Relaxed structures from a DFT study of Mg on Ga's site at the perfect basal screw dislocation in GaN (P63mc)

They can include metastable forms and reference structures, such as a clean host or a free molecule. Learned potentials proposed many of the starting structures, and made any amorphous part.

The defect in the dipole's cell (Ga287MgN288, net moment 1 μB), relaxed in r2SCAN:
576
Lattice="16.6421 -15.5336 1.5917 16.5744 15.5336 -1.592 0 0 12.7345" pbc="T T T"
N 23.263 7.458 -0.676
Ga 10.364 8.084 -0.628
N 12.206 7.452 -0.475
Ga 21.43 8.095 -0.51
N 21.434 10.049 -0.493
Ga 12.207 10.671 -0.491
N 21.43 4.872 -0.391
Ga 12.22 5.501 -0.415
N 17.737 7.459 -0.404
Ga 15.898 8.092 -0.397
N 15.899 10.043 -0.404
Ga 17.739 10.68 -0.397
N 15.905 4.866 -0.309
Ga 17.742 5.508 -0.316
N 17.733 12.632 -0.326
Ga 15.895 13.266 -0.304
N 12.205 2.264 -0.18
Ga 21.372 2.915 -0.186
N 17.724 2.275 -0.125
Ga 15.894 2.916 -0.14
N 15.928 -0.317 0.142
Ga 17.758 0.328 0.121
N 21.419 -0.347 0.224
Ga 12.241 0.318 0.184
N 3.86 2.274 0.204
Ga 29.739 2.92 0.181
N 17.768 -2.905 0.327
Ga 15.93 -2.267 0.302
Ga 23.219 0.337 0.319
N 25.967 2.263 0.289
N 12.247 -2.916 0.391
Ga 21.45 -2.283 0.427
N 10.43 -0.323 0.379
Ga 10.413 -2.268 0.533
N 23.295 -2.895 0.632
Ga 7.611 2.902 0.56
N 7.614 4.852 0.609
Ga 26.039 5.494 0.626
N 10.406 -5.494 0.654
Ga 23.307 -4.849 0.656
N 27.01 -5.496 0.935
Ga 6.701 -4.85 0.939
N 9.43 7.443 0.95
Ga 24.198 8.09 0.888
N 6.691 -2.893 0.965
N 24.216 4.851 0.997
Ga 9.444 5.489 0.964
Ga 27.014 -2.263 1.054
Ga 24.159 2.9 1.102
N 20.498 7.463 1.098
Ga 13.134 8.087 1.124
N 13.136 10.037 1.105
Ga 20.504 10.68 1.115
N 28.848 -2.913 1.195
Ga 4.854 -2.272 1.173
N 27.025 -0.315 1.201
N 9.393 2.248 1.245
N 13.147 4.861 1.201
Ga 20.501 5.513 1.197
N 14.974 7.455 1.194
Ga 18.66 8.095 1.181
N 18.663 10.047 1.186
Ga 14.975 10.676 1.189
Ga 6.645 0.349 1.315
N 18.661 4.873 1.284
Ga 14.983 5.504 1.269
N 14.972 12.626 1.272
Ga 18.658 13.267 1.274
N 4.838 -0.319 1.387
N 32.533 -0.317 1.444
Ga 28.838 0.32 1.397
N 20.433 2.268 1.436
Ga 13.136 2.913 1.402
Ga 1.147 0.328 1.473
N 14.969 2.272 1.468
Ga 18.627 2.922 1.457
N 14.993 -13.263 1.708
Ga 18.68 -12.612 1.745
N 18.672 -0.321 1.744
Ga 15 0.323 1.716
N 13.175 -0.322 1.791
Ga 20.496 0.332 1.764
N 28.796 2.266 1.751
Ga 4.795 2.925 1.835
N 18.698 -10.663 1.906
Ga 15.017 -10.028 1.912
N 15.009 -2.908 1.909
Ga 18.687 -2.269 1.914
Ga 26.966 2.915 1.916
N 13.181 -10.672 1.975
Ga 20.535 -10.022 1.995
N 15.009 -8.08 1.989
Ga 18.694 -7.44 2.006
N 18.695 -5.491 2
Ga 15.01 -4.857 1.993
N 20.524 -2.911 2.021
Ga 13.171 -2.27 1.956
N 24.284 -0.317 2.04
Ga 9.446 0.319 1.962
N 6.59 2.241 2.022
N 20.533 -8.074 2.094
Ga 13.17 -7.444 2.058
N 13.172 -5.496 2.074
Ga 20.536 -4.859 2.075
N 9.463 -8.088 2.231
N 9.464 -2.904 2.167
Ga 24.241 -2.258 2.237
N 26.994 4.853 2.171
Ga 6.664 5.487 2.191
Ga 24.235 -7.45 2.301
N 24.241 -5.495 2.269
Ga 9.472 -4.854 2.259
N 7.635 -5.488 2.512
Ga 26.078 -4.857 2.515
Ga 7.64 -2.256 2.546
N 23.267 7.447 2.503
N 26.069 -2.907 2.603
N 10.389 4.851 2.597
Ga 23.268 5.493 2.596
Ga 10.365 8.081 2.555
N 12.207 7.45 2.709
Ga 21.43 8.093 2.673
N 21.435 10.047 2.69
Ga 12.209 10.667 2.692
N 3.921 -2.9 2.765
Ga 29.776 -2.271 2.813
N 7.687 -0.312 2.757
Ga 26.042 0.319 2.809
N 23.186 2.242 2.819
Ga 10.379 2.907 2.835
N 21.428 4.875 2.79
Ga 12.221 5.5 2.769
N 17.737 7.46 2.781
Ga 15.898 8.092 2.787
N 15.899 10.042 2.779
Ga 17.739 10.68 2.786
N 15.904 4.866 2.876
Ga 17.74 5.51 2.869
N 17.735 12.631 2.858
Ga 15.897 13.265 2.879
N 2.077 -0.315 3.039
N 29.78 -0.321 2.97
Ga 3.902 0.338 3.027
N 12.205 2.264 3.005
Ga 21.389 2.922 2.969
Ga 31.606 0.322 3.053
N 17.712 2.274 3.071
Ga 15.886 2.917 3.05
N 17.754 -13.26 3.312
Ga 15.924 -12.617 3.318
N 15.923 -0.318 3.329
Ga 17.751 0.328 3.309
N 21.439 -0.324 3.403
Ga 12.241 0.318 3.368
N 3.86 2.274 3.386
Ga 29.738 2.915 3.355
N 15.938 -10.669 3.49
Ga 17.774 -10.025 3.504
N 17.765 -2.905 3.514
Ga 15.928 -2.267 3.487
Ga 23.246 0.349 3.484
N 25.994 2.25 3.508
N 21.464 -10.658 3.588
Ga 12.25 -10.03 3.592
N 17.771 -8.077 3.591
Ga 15.931 -7.441 3.581
N 15.933 -5.492 3.587
Ga 17.771 -4.854 3.584
N 12.246 -2.916 3.575
Ga 21.458 -2.274 3.609
N 10.43 -0.323 3.563
N 12.24 -8.082 3.655
Ga 21.465 -7.445 3.701
N 21.468 -5.493 3.683
Ga 12.244 -4.863 3.672
Ga 10.413 -2.267 3.717
Ga 7.61 2.902 3.744
Ga 10.398 -7.449 3.809
N 10.405 -5.497 3.837
Ga 23.306 -4.852 3.84
N 23.295 -2.898 3.817
N 7.613 4.852 3.793
Ga 26.049 5.492 3.809
N 23.302 -8.093 3.871
N 27.012 -5.5 4.119
Ga 6.7 -4.847 4.124
N 6.69 -2.891 4.149
Ga 9.444 5.489 4.148
N 9.431 7.441 4.134
Ga 24.201 8.087 4.072
Ga 27.018 -2.271 4.234
N 24.223 4.858 4.178
Ga 24.211 2.909 4.261
N 20.501 7.462 4.281
Ga 13.135 8.085 4.308
N 13.138 10.034 4.289
Ga 20.505 10.68 4.299
N 28.852 -2.918 4.378
Ga 4.854 -2.271 4.357
N 27.037 -0.326 4.382
N 9.393 2.249 4.429
N 13.148 4.86 4.386
Ga 20.503 5.513 4.383
N 14.975 7.454 4.379
Ga 18.662 8.095 4.366
N 18.664 10.046 4.37
Ga 14.977 10.674 4.373
Ga 6.645 0.349 4.499
N 18.665 4.872 4.467
Ga 14.983 5.503 4.455
N 14.976 12.624 4.455
Ga 18.658 13.267 4.458
N 4.837 -0.319 4.571
N 32.537 -0.318 4.626
Ga 28.848 0.316 4.579
N 20.465 2.273 4.602
Ga 13.135 2.913 4.589
Ga 18.644 2.922 4.636
Ga 1.15 0.327 4.656
N 14.967 2.272 4.658
N 14.997 -13.263 4.892
Ga 18.68 -12.612 4.927
N 18.683 -0.317 4.925
Ga 14.999 0.323 4.903
Ga 20.508 0.337 4.947
N 28.816 2.261 4.937
N 13.174 -0.322 4.976
Ga 4.794 2.925 5.019
N 18.698 -10.663 5.089
Ga 15.015 -10.029 5.095
N 15.008 -2.908 5.095
Ga 13.17 -2.271 5.141
Ga 18.69 -2.266 5.097
Ga 9.445 0.32 5.146
Ga 26.991 2.909 5.1
N 13.18 -10.674 5.157
Ga 20.535 -10.023 5.179
N 15.008 -8.08 5.172
Ga 13.168 -7.445 5.24
Ga 18.695 -7.439 5.19
N 18.697 -5.489 5.184
Ga 15.009 -4.857 5.177
N 20.528 -2.904 5.202
N 24.291 -0.314 5.214
N 6.589 2.241 5.206
N 20.533 -8.075 5.278
N 13.172 -5.497 5.258
Ga 20.537 -4.855 5.258
N 9.465 -8.089 5.415
Ga 9.472 -4.856 5.442
N 9.463 -2.905 5.35
Ga 24.244 -2.258 5.417
N 27.001 4.85 5.355
Ga 6.663 5.487 5.375
Ga 24.235 -7.453 5.484
N 24.241 -5.499 5.452
N 7.635 -5.491 5.693
Ga 26.078 -4.862 5.697
Ga 7.64 -2.256 5.73
N 23.27 7.447 5.685
Ga 10.365 8.081 5.739
N 26.069 -2.912 5.783
N 10.389 4.851 5.782
Ga 23.275 5.492 5.784
N 3.921 -2.901 5.949
N 7.687 -0.312 5.941
N 12.207 7.451 5.893
Ga 21.433 8.092 5.858
N 21.436 10.046 5.874
Ga 12.211 10.664 5.875
Ga 29.781 -2.276 5.994
Ga 26.054 0.318 5.976
N 23.21 2.247 5.961
Ga 10.378 2.908 6.02
N 21.433 4.877 5.972
Ga 12.221 5.5 5.953
N 17.738 7.459 5.965
Ga 15.899 8.091 5.971
N 15.9 10.041 5.964
Ga 17.74 10.679 5.971
N 17.734 12.631 6.042
Ga 21.412 2.927 6.145
N 15.908 4.866 6.06
Ga 17.745 5.508 6.054
Ga 15.896 13.264 6.064
N 2.076 -0.316 6.224
N 29.791 -0.327 6.151
Ga 3.902 0.338 6.211
Ga 31.614 0.32 6.235
N 12.204 2.264 6.189
Ga 15.897 2.916 6.234
N 17.731 2.276 6.253
N 17.759 -13.26 6.495
Ga 15.93 -12.617 6.497
N 15.929 -0.316 6.511
Ga 17.759 0.329 6.493
Ga 29.763 2.915 6.528
N 21.45 -0.319 6.585
Ga 12.24 0.318 6.552
N 3.86 2.274 6.571
N 15.939 -10.669 6.672
Ga 17.775 -10.025 6.687
N 17.769 -2.902 6.698
Ga 15.93 -2.266 6.67
N 10.429 -0.323 6.747
Ga 23.256 0.356 6.661
N 26.009 2.245 6.689
N 21.463 -10.659 6.772
Ga 12.254 -10.031 6.776
N 12.241 -8.082 6.839
N 17.772 -8.076 6.774
Ga 15.932 -7.441 6.764
N 15.934 -5.492 6.77
Ga 17.773 -4.852 6.767
N 12.246 -2.917 6.759
Ga 21.462 -2.27 6.792
Ga 21.464 -7.444 6.884
N 21.468 -5.493 6.865
Ga 12.244 -4.864 6.855
Ga 10.413 -2.267 6.901
Ga 7.61 2.902 6.928
Ga 10.399 -7.45 6.994
N 10.405 -5.498 7.02
Ga 23.306 -4.855 7.021
N 23.296 -2.902 6.995
N 7.613 4.852 6.977
Ga 26.05 5.485 6.994
N 23.302 -8.092 7.055
N 27.013 -5.501 7.303
Ga 6.701 -4.848 7.308
N 6.69 -2.892 7.332
Ga 9.444 5.489 7.332
N 9.431 7.443 7.318
Ga 24.203 8.087 7.256
Ga 27.023 -2.284 7.408
Ga 24.216 2.902 7.445
N 24.227 4.854 7.358
Ga 4.854 -2.271 7.541
N 27.053 -0.34 7.546
N 20.502 7.462 7.464
Ga 13.135 8.086 7.492
Ga 18.664 8.094 7.549
N 13.137 10.036 7.476
Ga 20.505 10.679 7.482
N 28.857 -2.922 7.56
N 9.392 2.249 7.613
N 13.149 4.861 7.569
Ga 14.984 5.503 7.638
Ga 20.511 5.512 7.569
N 14.975 7.454 7.562
N 18.664 10.046 7.554
Ga 14.976 10.674 7.557
N 14.973 12.625 7.64
Ga 18.659 13.267 7.642
Ga 6.645 0.349 7.683
N 18.671 4.873 7.651
N 4.837 -0.319 7.755
N 32.536 -0.319 7.814
Ga 1.149 0.327 7.842
Ga 28.862 0.308 7.755
N 14.97 2.272 7.838
N 20.492 2.28 7.787
Ga 13.137 2.913 7.771
Ga 18.662 2.924 7.822
N 15.014 -13.265 8.073
Ga 18.68 -12.613 8.111
N 18.692 -0.313 8.108
Ga 15.001 0.324 8.085
Ga 20.52 0.343 8.132
N 28.854 2.254 8.107
N 13.176 -0.321 8.159
Ga 4.794 2.925 8.203
Ga 27.043 2.894 8.247
N 13.185 -10.674 8.341
N 18.698 -10.663 8.273
Ga 15.018 -10.028 8.279
N 15.009 -2.908 8.277
Ga 13.171 -2.27 8.323
Ga 18.695 -2.264 8.28
Ga 9.445 0.319 8.33
Ga 20.535 -10.023 8.362
N 15.01 -8.079 8.356
Ga 13.17 -7.446 8.423
Ga 18.695 -7.438 8.373
N 13.173 -5.498 8.441
N 18.698 -5.488 8.367
Ga 15.01 -4.857 8.36
Ga 20.539 -4.854 8.441
N 20.532 -2.901 8.385
N 24.298 -0.338 8.387
N 6.589 2.241 8.39
N 20.534 -8.075 8.461
N 9.464 -2.904 8.533
N 27.002 4.835 8.541
N 9.468 -8.093 8.6
N 24.242 -5.495 8.637
Ga 9.473 -4.854 8.624
Ga 24.242 -2.273 8.597
Ga 6.663 5.488 8.559
Ga 24.235 -7.451 8.668
N 7.637 -5.49 8.876
Ga 26.08 -4.862 8.881
Ga 7.64 -2.257 8.914
N 23.269 7.454 8.863
Ga 10.365 8.082 8.924
N 26.074 -2.909 8.966
N 10.389 4.851 8.965
Ga 23.292 5.49 8.981
Ga 21.435 8.092 9.04
N 3.921 -2.901 9.132
N 7.686 -0.312 9.124
Ga 26.053 0.266 9.117
N 23.257 2.227 9.118
Ga 12.221 5.5 9.136
N 12.206 7.452 9.077
N 17.738 7.459 9.148
N 15.899 10.042 9.148
N 21.435 10.047 9.058
Ga 12.207 10.669 9.06
Ga 29.778 -2.276 9.179
Ga 10.379 2.907 9.202
N 15.908 4.866 9.243
N 21.44 4.878 9.158
Ga 17.745 5.509 9.236
Ga 15.899 8.091 9.154
Ga 17.739 10.679 9.154
N 17.733 12.631 9.226
Ga 15.895 13.265 9.248
N 29.782 -0.325 9.342
Ga 21.458 2.93 9.336
N 2.076 -0.316 9.409
Ga 3.902 0.338 9.395
Ga 31.609 0.319 9.422
N 12.205 2.264 9.371
N 17.729 2.276 9.428
Ga 15.897 2.916 9.413
N 17.759 -13.261 9.682
Ga 15.93 -12.619 9.685
N 15.93 -0.316 9.693
Ga 12.241 0.318 9.735
Ga 17.761 0.329 9.673
Ga 29.755 2.916 9.721
N 21.459 -0.316 9.766
Ga 23.27 0.368 9.828
N 26.104 2.164 9.811
N 3.86 2.274 9.755
N 15.94 -10.67 9.857
Ga 17.775 -10.025 9.871
Ga 15.933 -7.441 9.948
Ga 17.773 -4.852 9.95
N 12.247 -2.915 9.942
N 17.769 -2.902 9.878
Ga 15.931 -2.266 9.853
N 10.43 -0.323 9.93
N 21.463 -10.658 9.956
Ga 12.254 -10.033 9.959
N 12.243 -8.084 10.022
N 17.772 -8.077 9.958
N 15.934 -5.492 9.953
N 21.47 -5.493 10.048
Ga 12.245 -4.862 10.038
Ga 21.465 -2.267 9.976
Ga 21.465 -7.445 10.067
Ga 10.413 -2.268 10.084
Ga 7.61 2.902 10.111
N 23.302 -8.092 10.239
Ga 10.402 -7.445 10.175
N 10.407 -5.494 10.202
Ga 23.307 -4.851 10.208
N 23.3 -2.898 10.184
N 7.613 4.852 10.161
Ga 26.031 5.501 10.175
Ga 24.203 8.079 10.438
N 27.011 -5.498 10.489
Ga 6.702 -4.851 10.492
N 6.691 -2.893 10.516
N 24.232 4.906 10.545
Ga 9.444 5.489 10.516
N 9.43 7.443 10.501
Ga 27.012 -2.274 10.599
N 20.501 7.461 10.647
N 28.847 -2.911 10.746
Ga 4.855 -2.272 10.725
N 27.025 -0.309 10.75
N 14.974 7.455 10.745
Ga 13.134 8.088 10.675
Ga 18.664 8.094 10.732
N 13.135 10.039 10.657
N 18.663 10.046 10.737
Ga 14.974 10.676 10.74
Ga 20.505 10.68 10.665
N 9.393 2.249 10.796
Mg 24.22 2.867 10.795
N 13.148 4.861 10.752
N 18.667 4.872 10.834
Ga 14.984 5.504 10.82
Ga 20.508 5.508 10.751
N 14.97 12.627 10.823
Ga 18.658 13.267 10.825
N 4.838 -0.32 10.938
Ga 6.645 0.349 10.866
Ga 28.843 0.313 10.944
N 32.534 -0.318 10.998
Ga 1.148 0.327 11.026
N 14.969 2.272 11.018
N 20.482 2.275 10.957
Ga 13.137 2.913 10.953
Ga 18.657 2.921 10.995
N 15.006 -13.265 11.263
Ga 18.68 -12.613 11.296
N 13.176 -0.321 11.342
N 18.689 -0.316 11.289
Ga 15.001 0.323 11.267
Ga 20.518 0.338 11.312
N 28.802 2.262 11.296
Ga 4.795 2.925 11.387
N 13.184 -10.675 11.527
N 18.698 -10.663 11.457
Ga 15.019 -10.029 11.462
Ga 20.535 -10.022 11.546
N 15.01 -8.08 11.539
Ga 15.01 -4.857 11.544
N 15.009 -2.908 11.46
Ga 13.171 -2.27 11.507
Ga 18.694 -2.266 11.463
Ga 9.445 0.319 11.513
Ga 26.998 2.941 11.49
N 20.534 -8.074 11.645
Ga 13.17 -7.444 11.606
Ga 18.694 -7.44 11.557
N 13.172 -5.496 11.624
N 18.696 -5.491 11.55
Ga 20.537 -4.858 11.622
N 20.528 -2.909 11.562
N 24.278 -0.299 11.59
N 6.59 2.241 11.574
N 9.464 -2.905 11.717
N 27.003 4.862 11.724
Ga 6.663 5.488 11.742
N 9.476 -8.077 11.779
N 24.242 -5.494 11.821
Ga 9.472 -4.857 11.809
Ga 24.238 -2.247 11.785
Ga 24.235 -7.45 11.852
N 7.636 -5.493 12.061
Ga 26.077 -4.855 12.066
Ga 7.641 -2.257 12.097
N 10.389 4.851 12.148
Ga 23.277 5.497 12.129
N 26.067 -2.898 12.153
N 3.921 -2.9 12.316
N 7.687 -0.312 12.308
Ga 29.775 -2.27 12.365
Ga 26.03 0.323 12.36
Ga 10.379 2.907 12.386
N 29.775 -0.318 12.524
N 23.11 2.184 12.464
N 2.076 -0.316 12.592
Ga 3.902 0.338 12.578
Ga 31.604 0.321 12.605
N 17.756 -13.26 12.866
Ga 15.927 -12.617 12.871
N 15.939 -10.669 13.042
N 21.463 -10.658 13.14
Ga 12.259 -10.023 13.141
Ga 17.775 -10.025 13.055
N 17.771 -8.077 13.142
Ga 15.932 -7.441 13.132
N 15.933 -5.492 13.137
Ga 17.772 -4.854 13.133
N 12.244 -8.079 13.206
N 21.468 -5.492 13.232
Ga 12.245 -4.863 13.223
Ga 21.465 -7.444 13.251
N 23.302 -8.092 13.422
Ga 10.4 -7.446 13.359
